Relaxed point defects in Si2GaLiN4 (I-4)

Each is one defect in a periodic cell, named by the atoms that it adds and removes. Nearby atoms may have rearranged, and its site needn't be the most stable one. Unless it was free, the lattice is the bulk crystal's, which may come from another functional.

Al in place of one Si atom (AlGa12Li12N48Si23, charge +1, atomic moments summing to 1.5 μB), loosely relaxed in r2SCAN:
96
Lattice="-6.5505 -6.5505 -4.1215 6.5505 -6.5505 -4.1215 4.367 -4.367 8.2429" pbc="T T T"
N -0.951 -11.902 -7.181
Si -0.024 -10.892 -6.149
N 1.05 -11.801 -5.13
N -1.067 -9.995 -5.1
N 3.288 -10.044 -5.135
Si -2.175 -10.911 -4.112
Si 2.172 -10.922 -4.121
Ga 4.346 -8.753 -4.128
Ga 0.003 -8.721 -4.1
Si 2.175 -6.558 -4.121
Al 6.551 -6.552 -4.116
Si -2.177 -6.537 -4.113
N 1.297 -14.175 -3.11
N 3.065 -12.041 -3.116
N -3.063 -9.807 -3.1
N 1.299 -9.799 -3.105
N 5.676 -9.794 -3.114
N -1.303 -7.659 -3.101
N 3.072 -7.666 -3.113
N -3.071 -5.429 -3.104
N 1.301 -5.428 -3.115
Si 2.178 -13.106 -2.068
Li 0.001 -10.918 -2.067
Li 4.362 -10.921 -2.074
Si -2.183 -8.736 -2.059
Si 2.189 -8.733 -2.066
Li 4.359 -6.562 -2.056
Li -4.364 -6.543 -2.051
Li 0.002 -6.542 -2.062
Si -2.185 -4.365 -2.057
Si 2.185 -4.36 -2.069
Si 6.571 -8.758 -2.034
N 3.244 -13.993 -1.021
N 1.116 -12.218 -1.022
N 5.477 -12.225 -1.024
N -1.115 -9.617 -1.013
N 3.261 -9.618 -1.026
N -3.248 -7.861 -1
N 5.495 -7.854 -1.014
N 1.127 -7.838 -1.025
N -1.12 -5.249 -1.009
N 3.252 -5.238 -1.011
N 1.122 -3.482 -1.016
Ga 2.165 -15.263 0.005
Si -0.005 -13.094 -0.008
Si 4.354 -13.103 -0.011
Ga -2.181 -10.917 -0.008
Ga 2.198 -10.922 -0.031
Ga 6.528 -10.931 -0.002
Si 8.729 -8.751 0.009
Si 0.015 -8.731 -0.017
Si 4.371 -8.734 -0.004
Ga -2.182 -6.551 0.001
Ga 6.548 -6.556 -0.001
Ga 2.192 -6.549 -0.004
Si 0.007 -4.37 -0.005
Ga 2.197 -2.203 0.011
N 5.237 -14.231 1.001
N -0.884 -11.972 1.007
N 3.475 -11.987 1.007
N 7.817 -11.995 0.986
N 5.246 -9.857 1.012
N 0.923 -9.849 0.969
N -0.873 -7.618 1.002
N 3.485 -7.616 1.004
N 0.891 -5.484 1.007
N 5.256 -5.489 1.009
N 0.95 -1.194 1.063
Si 0.03 -10.895 2.015
Si 8.709 -10.942 2.025
Li -2.188 -8.728 2.047
Li 2.19 -8.733 2.046
Li 2.181 -13.101 2.059
Li 6.543 -13.106 2.058
Si 4.36 -10.921 2.059
Li 6.541 -8.732 2.05
Si 0.006 -6.551 2.054
Si 4.368 -6.551 2.056
Li 2.189 -4.37 2.068
N 1.051 -11.782 3.121
N 5.428 -11.805 3.109
N -0.975 -9.983 3.065
N 3.299 -10.03 3.109
N 7.678 -10.046 3.112
N 1.074 -7.431 3.099
N 5.432 -7.438 3.107
N 3.307 -5.666 3.109
N 1.062 -3.101 3.14
Ga 0.022 -8.717 4.116
Ga 4.367 -8.731 4.117
Si 2.182 -6.547 4.111
N 3.064 -7.668 5.131
N 7.424 -7.651 5.132
N 3.074 -3.316 5.137
Li 4.375 -6.554 6.174
N 3.164 -5.305 7.19

Al in place of one Si atom (AlGa12Li12N48Si23, charge +3, atomic moments summing to 2.8 μB), loosely relaxed in r2SCAN:
96
Lattice="-6.5505 -6.5505 -4.1215 6.5505 -6.5505 -4.1215 4.367 -4.367 8.2429" pbc="T T T"
N -0.891 -11.834 -7.232
Si -0.01 -10.878 -6.084
N 1.05 -11.815 -5.114
N -1.069 -9.989 -5.084
N 3.277 -10.042 -5.132
Si -2.177 -10.919 -4.099
Si 2.174 -10.924 -4.103
Ga 0.004 -8.714 -4.073
Ga 4.304 -8.75 -4.132
Si 2.162 -6.573 -4.111
Si -2.17 -6.518 -4.091
N 5.721 -9.732 -3.154
N 1.296 -14.184 -3.099
N 3.073 -12.041 -3.115
N -3.071 -9.812 -3.097
N 1.303 -9.798 -3.099
N -1.314 -7.655 -3.102
N 3.077 -7.662 -3.105
N -3.076 -5.424 -3.085
N 1.304 -5.428 -3.127
Si 2.176 -13.099 -2.077
Li 0 -10.914 -2.063
Li 4.357 -10.932 -2.069
Si -2.191 -8.733 -2.058
Si 2.188 -8.732 -2.058
Li 0.001 -6.539 -2.061
Si 2.195 -4.372 -2.079
Si 6.56 -8.769 -1.96
Li 4.34 -6.578 -2.028
Li -4.351 -6.523 -2.021
Si -2.183 -4.358 -2.043
N 3.247 -13.994 -1.039
N 1.118 -12.218 -1.028
N 5.477 -12.226 -1.025
N -1.117 -9.609 -1.022
N 3.278 -9.614 -1.035
N -3.265 -7.858 -1.009
N 1.128 -7.829 -1.03
N 5.491 -7.839 -0.996
N -1.122 -5.245 -0.996
N 3.267 -5.239 -1.022
N 1.125 -3.483 -1.036
Ga 2.21 -10.922 -0.055
Ga 2.151 -15.214 -0.017
Si 4.334 -13.089 -0.032
Ga -2.18 -10.914 -0.037
Ga 6.515 -10.94 0.011
Si 0.017 -8.727 -0.032
Si 4.362 -8.732 0.014
Si 8.734 -8.747 0.014
Ga -2.184 -6.56 0.002
Ga 2.196 -6.55 -0.006
Ga 6.542 -6.555 0.043
Si 0.034 -4.386 -0.027
Ga 2.209 -2.256 -0.001
N 0.935 -9.849 0.947
N 5.2 -14.285 0.966
N -0.89 -11.972 0.991
N 3.471 -11.991 1.008
N 7.807 -12.001 0.984
N 5.245 -9.859 1.022
N -0.871 -7.627 1.004
N 3.477 -7.615 1.009
N 0.892 -5.482 1.006
N 5.252 -5.486 1.024
N 0.897 -1.265 1.024
Si 0.047 -10.904 1.95
Si 8.703 -10.935 1.981
Li -2.2 -8.713 2.027
Li 2.192 -8.734 2.039
Si 0.007 -6.555 2.049
Li 2.19 -13.107 2.061
Li 6.549 -13.1 2.068
Si 4.354 -10.922 2.064
Li 6.53 -8.729 2.053
Si 4.361 -6.555 2.061
Li 2.184 -4.375 2.078
N 5.425 -11.814 3.107
N 7.715 -10.07 3.136
N -0.914 -10.017 3.084
N 3.29 -10.031 3.113
N 1.078 -7.431 3.097
N 5.429 -7.444 3.106
N 3.302 -5.664 3.11
N 1.002 -11.75 3.15
N 1.063 -3.112 3.16
Ga 0.07 -8.709 4.115
Ga 4.366 -8.729 4.115
Si 2.184 -6.545 4.107
Si 6.542 -6.543 4.096
N 3.058 -7.664 5.138
N 7.426 -7.642 5.131
N 3.087 -3.314 5.134
Li 4.395 -6.566 6.15
N 3.128 -5.287 7.199
Al 4.371 -4.376 8.222

Al in place of one Si atom (AlGa12Li12N48Si23, charge +2, atomic moments summing to 2.1 μB), loosely relaxed in r2SCAN:
96
Lattice="-6.5505 -6.5505 -4.1215 6.5505 -6.5505 -4.1215 4.367 -4.367 8.2429" pbc="T T T"
N -0.909 -11.84 -7.212
Si -0.011 -10.877 -6.087
N 1.052 -11.804 -5.112
N -1.07 -9.984 -5.086
N 3.279 -10.043 -5.136
Si -2.18 -10.91 -4.1
Si 2.176 -10.922 -4.107
Ga 4.333 -8.781 -4.103
Ga 0.005 -8.712 -4.078
Al -6.525 -6.573 -4.099
Si 2.17 -6.574 -4.107
Si -2.174 -6.522 -4.101
N 1.294 -14.185 -3.107
N 3.071 -12.04 -3.112
N -3.07 -9.803 -3.1
N 1.303 -9.796 -3.1
N 5.67 -9.803 -3.111
N -1.311 -7.654 -3.105
N 3.079 -7.668 -3.104
N -3.073 -5.424 -3.093
N 1.306 -5.427 -3.123
Si 2.172 -13.103 -2.08
Li 0.003 -10.919 -2.069
Li 4.369 -10.926 -2.067
Si -2.191 -8.729 -2.058
Si 2.188 -8.735 -2.056
Li 0.002 -6.537 -2.062
Si 2.182 -4.361 -2.065
Si 6.572 -8.759 -2.042
Li 4.343 -6.577 -2.037
Li -4.361 -6.539 -2.033
Si -2.182 -4.363 -2.047
N 3.241 -13.997 -1.034
N 1.117 -12.22 -1.026
N 5.479 -12.237 -1.017
N -1.113 -9.613 -1.025
N 3.267 -9.62 -1.027
N -3.247 -7.854 -0.997
N 1.126 -7.831 -1.028
N 5.494 -7.848 -1.021
N -1.12 -5.253 -1.009
N 3.263 -5.236 -1.02
N 1.116 -3.485 -1.015
Ga 2.149 -15.223 -0.003
Si 4.337 -13.095 -0.027
Ga -2.182 -10.913 -0.038
Ga 2.207 -10.923 -0.049
Ga 6.526 -10.929 -0.014
Si 0.015 -8.729 -0.031
Si 4.372 -8.734 -0.005
Ga -2.182 -6.553 0.001
Ga 6.544 -6.565 0.011
Ga 2.192 -6.548 -0.004
Si 0.002 -4.375 -0.001
Ga 2.175 -2.216 0.031
N 0.929 -9.851 0.949
N 5.206 -14.278 0.973
N -0.895 -11.972 0.994
N 3.472 -11.993 1.009
N 7.813 -11.999 0.978
N 5.25 -9.861 1.012
N -0.871 -7.629 1.007
N 3.485 -7.617 0.999
N 0.889 -5.49 1.007
N 5.255 -5.487 1.012
N 0.959 -1.184 1.074
Si 0.043 -10.904 1.96
Si 8.705 -10.938 1.986
Li -2.21 -8.716 2.026
Li 2.195 -8.735 2.035
Li 6.533 -8.733 2.047
Li 2.182 -13.102 2.066
Li 6.553 -13.102 2.062
Si 4.36 -10.92 2.058
Si 0.008 -6.558 2.053
Si 4.366 -6.555 2.052
Li 2.185 -4.375 2.067
N 1.012 -11.754 3.136
N 5.43 -11.81 3.107
N 7.714 -10.07 3.135
N -0.928 -10.006 3.075
N 3.297 -10.031 3.109
N 1.081 -7.436 3.098
N 5.431 -7.444 3.102
N 3.305 -5.668 3.102
N 1.062 -3.103 3.135
Ga 0.063 -8.714 4.118
Ga 4.366 -8.728 4.117
Si 2.188 -6.549 4.106
Si 6.539 -6.543 4.099
Si 2.179 -2.195 4.117
N 3.064 -7.661 5.14
N 7.419 -7.642 5.134
N 3.079 -3.317 5.126
Li 4.382 -6.565 6.17
N 3.125 -5.271 7.225

Al in place of one Si atom (AlGa12Li12N48Si23, atomic moments summing to 0.7 μB), loosely relaxed in r2SCAN:
96
Lattice="-6.5505 -6.5505 -4.1215 6.5505 -6.5505 -4.1215 4.367 -4.367 8.2429" pbc="T T T"
N -0.874 -11.961 -7.351
Al -0.003 -10.918 -6.082
N 3.291 -10.039 -5.125
N 1.124 -11.87 -5.033
N -1.132 -9.961 -5.036
Ga 0.007 -13.094 -4.078
Si -2.198 -10.888 -4.076
Si 2.192 -10.936 -4.083
Ga -4.363 -8.734 -4.113
Ga -0.02 -8.735 -4.077
Ga 4.364 -8.743 -4.123
Si -2.185 -6.556 -4.112
Si 2.177 -6.56 -4.125
N 1.297 -14.181 -3.075
N 3.106 -12.024 -3.059
N -3.108 -9.791 -3.054
N 1.311 -9.792 -3.085
N 5.671 -9.79 -3.105
N 3.082 -7.658 -3.107
N -1.311 -7.648 -3.07
N -3.077 -5.435 -3.11
N 1.301 -5.44 -3.107
Si 2.185 -13.096 -2.06
Li -0.003 -10.91 -2.057
Li 4.378 -10.893 -2.052
Si 2.194 -8.724 -2.053
Si 6.553 -8.718 -2.057
Si -2.192 -4.372 -2.055
Si 2.189 -4.368 -2.06
Si -2.199 -8.722 -2.033
Li -4.372 -6.542 -2.037
Li 0 -6.545 -2.044
Li 4.368 -6.53 -2.048
N 3.248 -13.994 -1.03
N 1.117 -12.216 -1.013
N 5.499 -12.198 -1.025
N -1.118 -9.613 -1.001
N 3.261 -9.608 -1.007
N -3.254 -7.835 -0.979
N 1.127 -7.841 -1.004
N 5.489 -7.828 -1.007
N -1.119 -5.246 -1.004
N 3.259 -5.239 -1.003
N 1.121 -3.477 -1.016
Si 4.354 -13.084 -0.048
Ga -2.181 -10.919 0
Ga 2.191 -10.917 -0.013
Ga 6.551 -10.907 0.002
Si 0.007 -8.731 0.002
Si 4.373 -8.725 0.006
Si 8.73 -8.729 0.018
Ga -2.181 -6.541 0.021
Ga 2.194 -6.541 0.004
Si 0.003 -4.359 0
N 5.245 -14.251 0.892
N -0.881 -11.993 1.007
N 3.487 -11.99 0.997
N 7.831 -11.999 1.008
N 0.898 -9.856 1.004
N 5.25 -9.853 1.016
N -0.874 -7.613 1.017
N 3.483 -7.616 1.018
N 0.894 -5.473 1.01
N 5.239 -5.478 1.04
N 0.884 -1.106 1.004
Si 0.017 -10.933 2.043
Si 8.723 -10.932 2.05
Li -2.181 -8.737 2.045
Li 2.19 -13.111 2.067
Li 6.544 -13.122 2.07
Si 4.366 -10.929 2.061
Li 2.194 -8.741 2.054
Li 6.541 -8.741 2.066
Si 4.361 -6.551 2.072
Si 0.014 -6.544 2.053
Li 2.172 -4.363 2.087
N 1.071 -11.809 3.109
N 5.424 -11.824 3.113
N -1.055 -10.04 3.073
N 3.3 -10.044 3.111
N 7.653 -10.049 3.094
N 1.081 -7.438 3.093
N 5.427 -7.445 3.114
N 3.297 -5.667 3.122
N 1.06 -3.054 3.121
Ga 0.025 -8.759 4.076
Ga 4.364 -8.744 4.126
Ga 8.709 -8.724 4.075
Si 2.184 -6.557 4.121
Si 6.551 -6.556 4.114
N 3.062 -7.677 5.135
N 7.438 -7.674 5.124
N 3.064 -3.313 5.136
Li 4.372 -6.567 6.167
N 3.244 -5.275 7.21
Si 4.388 -4.39 8.189

Al in place of one Si atom (AlGa23Li23N92Si45, charge -1), relaxed in r2SCAN:
184
Lattice="4.367 -8.7341 -8.2429 -8.7341 -4.367 -8.2429 6.5505 10.9176 -4.1215" pbc="T T T"
N -1.118 -5.254 -17.497
N 1.126 -3.494 -17.498
N 3.237 -0.873 -17.498
N 1.118 0.918 -17.467
Ga -2.184 -6.553 -16.492
Si 0.007 -4.368 -16.492
Ga 2.183 -2.184 -16.507
Si 0 0.013 -16.481
Si 4.357 0.002 -16.493
N -3.483 -9.839 -15.47
N -0.888 -7.615 -15.474
N 0.883 -5.486 -15.471
N 3.48 -3.252 -15.478
N -0.882 -3.249 -15.478
N 0.886 -1.116 -15.478
N 5.246 -1.116 -15.479
N -0.89 1.126 -15.466
N 3.485 1.122 -15.47
Si -4.396 -10.899 -14.424
Li -2.189 -8.734 -14.43
Si -0.005 -6.548 -14.427
Li -2.178 -4.367 -14.434
Li 2.184 -4.369 -14.428
Si 0.004 -2.181 -14.431
Si 4.363 -2.185 -14.431
Li -2.183 0.004 -14.425
Li 2.185 0.001 -14.431
Li 6.548 -0.001 -14.43
Si -0.001 2.192 -14.419
Si 4.372 2.184 -14.424
N -1.078 -10.032 -13.386
N -3.298 -7.434 -13.375
N 1.058 -7.433 -13.381
N -1.069 -5.662 -13.378
N 3.298 -5.67 -13.375
N -3.288 -3.066 -13.388
N 1.066 -3.069 -13.379
N 5.427 -3.069 -13.379
N -1.062 -1.295 -13.38
N 3.299 -1.298 -13.38
N 1.072 1.299 -13.378
N 5.433 1.296 -13.375
N -1.066 3.068 -13.376
N 3.305 3.069 -13.376
Ga -4.367 -8.723 -12.35
Ga -0.012 -8.735 -12.379
Si 2.179 -6.558 -12.362
Si -2.184 -6.548 -12.363
Ga -4.357 -4.367 -12.378
Ga 0.001 -4.366 -12.366
Ga 4.369 -4.372 -12.367
Si -2.179 -2.181 -12.368
Si 2.185 -2.185 -12.366
Si 6.549 -2.185 -12.368
Ga 0.003 0.004 -12.367
Ga 4.371 -0.003 -12.368
Ga 8.739 0.004 -12.377
Si -2.183 2.19 -12.363
Si 2.189 2.183 -12.362
Si 6.555 2.184 -12.363
Ga 4.367 4.368 -12.36
Ga -0.002 4.376 -12.35
N 1.266 -9.798 -11.384
N -1.299 -7.665 -11.354
N 3.053 -7.675 -11.353
N -3.067 -5.431 -11.354
N 1.294 -5.432 -11.355
N -5.632 -3.301 -11.383
N -1.297 -3.299 -11.354
N 3.068 -3.302 -11.355
N -3.065 -1.064 -11.355
N 1.299 -1.067 -11.353
N 5.663 -1.07 -11.351
N -1.293 1.065 -11.353
N 3.074 1.06 -11.352
N -5.665 -7.657 -11.343
N 7.431 1.066 -11.347
N -3.071 3.29 -11.346
N 1.31 3.291 -11.349
N 5.665 3.302 -11.349
N 9.959 3.358 -11.289
N -1.227 5.378 -11.287
N 3.069 5.433 -11.349
Si 2.164 -8.76 -10.305
Li 4.372 -6.553 -10.311
Li -4.365 -6.545 -10.298
Li 0 -6.55 -10.302
Si -2.185 -4.364 -10.303
Si 2.182 -4.369 -10.304
Si 6.555 -4.366 -10.306
Si -6.533 -4.338 -10.304
Li -4.366 -2.181 -10.306
Li 0 -2.182 -10.305
Li 4.367 -2.187 -10.305
Si -2.18 0.003 -10.304
Si 2.186 -0.002 -10.303
Si 6.552 0 -10.306
Li -4.364 2.186 -10.303
Li 0.002 2.184 -10.301
Li 4.371 2.181 -10.304
Li 8.736 2.192 -10.298
Si -2.156 4.351 -10.301
Si 2.185 4.362 -10.302
Si 6.549 4.374 -10.302
Li -0.002 6.544 -10.297
N 1.104 -7.846 -9.26
N -5.472 -5.252 -9.26
N -1.12 -5.25 -9.255
N 3.246 -5.247 -9.261
N -3.247 -3.477 -9.254
N 1.113 -3.48 -9.257
N 5.484 -3.482 -9.26
N -7.562 -3.41 -9.32
N -5.476 -0.874 -9.259
N -1.115 -0.885 -9.254
N 3.252 -0.888 -9.253
N -3.245 0.886 -9.252
N 1.12 0.882 -9.253
N 5.485 0.885 -9.252
N 3.254 3.475 -9.253
N 5.479 5.257 -9.254
N -1.118 3.45 -9.223
N 7.61 3.493 -9.244
N 1.123 5.24 -9.243
Ga -6.559 -2.186 -8.257
Al 4.366 -8.733 -8.243
Ga 2.185 -6.556 -8.23
Si -4.371 -4.366 -8.243
Si -0.004 -4.364 -8.24
Si 4.366 -4.372 -8.246
Ga -2.187 -2.18 -8.239
Ga 2.184 -2.188 -8.243
Si -4.367 0.003 -8.245
Si 0.003 -0.003 -8.238
Si 4.37 -0.002 -8.242
Ga -2.181 2.174 -8.227
Ga 2.186 2.182 -8.239
Ga 6.554 2.188 -8.245
Si 0 4.354 -8.236
Si 4.366 4.368 -8.242
Ga 2.18 6.548 -8.244
Ga 6.547 6.555 -8.24
N 0.873 -5.472 -7.227
N -5.251 -3.25 -7.23
N -0.888 -3.243 -7.228
N 3.481 -3.25 -7.233
N -3.483 -1.112 -7.229
N 0.889 -1.12 -7.228
N 5.253 -1.12 -7.231
N -0.882 1.104 -7.218
N 3.485 1.114 -7.228
N 0.891 3.241 -7.22
N 5.254 3.252 -7.232
N 3.478 5.481 -7.231
N 5.241 7.613 -7.241
Li -2.187 -4.365 -6.183
Li 2.183 -4.365 -6.178
Si -4.375 -2.184 -6.187
Si -0.001 -2.181 -6.175
Si 4.367 -2.188 -6.183
Li -2.186 -0.003 -6.172
Li 2.185 -0.001 -6.176
Si 0.002 2.175 -6.173
Si 4.372 2.186 -6.184
Li 2.183 4.368 -6.181
Si 4.362 6.552 -6.184
Li 6.544 8.738 -6.185
N 5.375 9.963 -5.197
N -3.309 -3.074 -5.14
N 1.067 -3.065 -5.128
N -1.067 -1.298 -5.128
N 3.305 -1.301 -5.137
N 1.069 1.295 -5.126
N 3.308 3.075 -5.141
N 5.433 5.668 -5.136
N 3.29 7.428 -5.138
Si -2.197 -2.182 -4.126
Si 2.185 -2.174 -4.114
Ga -0.001 0 -4.098
Si 2.195 2.184 -4.124
Ga 4.369 4.373 -4.123
N 1.311 -1.054 -3.109
N 1.307 3.308 -3.121
N 3.072 5.437 -3.112
